Relaxed structures: SrZr0.5Sn0.5O3/LaSc0.25Y0.75O3 on BaSnO3(001)

Each layer is strained to the substrate's lattice, and an alloy is one ordered cell. In a superlattice, the layers' middles were held while the interfaces relaxed.

Bulk SrZr0.5Sn0.5O3, strained in its (001) plane, started from a⁻a⁻c⁻ tilts (SrZr0.5Sn0.5O3), relaxed in r2SCAN:
{"group": "P-1", "cell": {"a": 5.773, "b": 5.774, "c": 5.78, "alpha": 91.3, "beta": 119.25, "gamma": 119.21}, "sites": [["O", "2i", 0.0017, 0.7889, 0.2918], ["O", "2i", 0.0738, 0.7478, 0.822], ["O", "2i", 0.4971, 0.709, 0.7094], ["Sn", "1g", 0, 0.5, 0.5], ["Sr", "2i", 0.4924, 0.2496, 0.7418], ["Zr", "1a", 0, 0, 0]]}

A superlattice of the two layers (11 La, 72 O, 3 Sc, 7 Sn, 13 Sr, 8 Y and 6 Zr atoms), relaxed in r2SCAN:
120
Lattice="5.842 0 0 0 5.842 0 0.0921 -0.127 49.8105" pbc="T T T"
Sc 0.075 0.004 -0.004
Sn 2.883 2.93 0.03
O 4.165 1.302 0.451
O 4.546 4.18 0.453
La 5.758 2.661 1.997
La 2.982 5.624 1.989
O 0.64 0.238 2.075
O 2.319 3.119 2.052
O 4.061 1.1 3.586
O 4.757 4.005 3.625
Y 2.96 2.895 4.26
Y 5.837 5.821 4.271
O 1.178 1.741 4.911
O 1.798 4.67 4.887
O 3.662 2.592 6.408
La 2.834 0.214 6.469
La 0.12 3.155 6.481
O 5.165 5.525 6.487
O 1.723 4.662 8.042
O 1.161 1.664 8.051
Y 2.962 2.875 8.56
Sc 0.041 5.796 8.56
O 4.202 1.088 9.078
O 4.764 4.086 9.069
O 0.752 0.22 10.624
La 5.808 2.591 10.624
La 3.075 5.532 10.634
O 2.263 3.151 10.693
O 4.127 1.074 12.188
O 4.758 4 12.196
Y 2.983 2.852 12.84
Y 0.062 5.773 12.84
O 1.208 1.703 13.483
O 1.839 4.629 13.492
La 2.892 0.171 15.046
O 3.703 2.552 14.987
La 0.159 3.112 15.056
O 5.214 5.484 15.056
O 1.207 1.613 16.598
O 1.762 4.613 16.593
Y 3.003 2.829 17.117
Sc 0.081 5.752 17.114
O 4.243 1.043 17.637
O 4.803 4.042 17.638
O 0.784 0.17 19.16
La 5.845 2.549 19.205
O 2.299 3.105 19.239
La 3.113 5.485 19.185
O 4.124 1.013 20.765
O 4.764 3.951 20.777
Y 0.111 5.723 21.345
Y 2.985 2.805 21.386
O 1.135 1.728 21.911
O 1.779 4.512 22.023
La 0.215 3.069 23.51
Sr 2.956 0.09 23.56
O 3.633 2.657 23.596
O 5.404 5.51 23.591
O 1.387 1.554 25.199
O 1.725 4.404 25.232
Sn 3.064 2.811 25.562
Zr 0.062 5.745 25.568
O 4.311 1.181 25.934
O 4.655 4.09 25.949
O 0.544 -0.026 27.607
Sr 0.085 2.659 27.624
O 2.604 2.88 27.562
Sr 3.06 5.563 27.62
O 4.351 1.18 29.317
O 4.648 4.115 29.317
Zr 3.03 2.792 29.607
Sn 0.112 5.718 29.606
O 1.411 1.481 29.908
O 1.712 4.412 29.902
Sr 2.998 0.012 31.636
O 3.44 2.715 31.641
Sr 0.139 2.936 31.629
O 5.539 5.633 31.608
O 1.423 1.493 33.347
O 1.729 4.401 33.35
Sn 3.027 2.794 33.644
Zr 0.106 5.715 33.644
O 4.324 1.187 33.938
O 4.63 4.095 33.941
O 2.613 2.876 35.649
O 0.516 -0.045 35.681
Sr 0.072 2.653 35.669
Sr 3.057 5.574 35.661
O 4.341 1.174 37.389
O 4.646 4.108 37.391
Zr 3.023 2.794 37.686
Sn 0.102 5.715 37.686
O 1.4 1.48 37.98
O 1.705 4.414 37.982
Sr 2.989 0.014 39.711
O 3.433 2.712 39.723
Sr 0.133 2.935 39.702
O 5.531 5.633 39.69
O 1.418 1.496 41.441
O 1.725 4.404 41.444
Sn 3.022 2.797 41.736
Zr 0.1 5.717 41.742
O 4.318 1.189 42.027
O 4.627 4.096 42.029
O 2.618 2.881 43.749
O 0.499 -0.04 43.786
Sr 5.911 2.658 43.771
Sr 3.052 5.583 43.764
O 4.331 1.181 45.497
O 4.65 4.111 45.499
Sn 0.098 -0.113 45.811
Zr 3.024 2.807 45.79
O 1.393 1.504 46.079
O 1.719 4.434 46.082
Sr 3.002 0.043 47.799
O 3.449 2.705 47.849
Sr 0.131 2.981 47.793
O 5.522 5.621 47.813
O 1.343 1.593 49.534
O 1.806 4.489 49.549
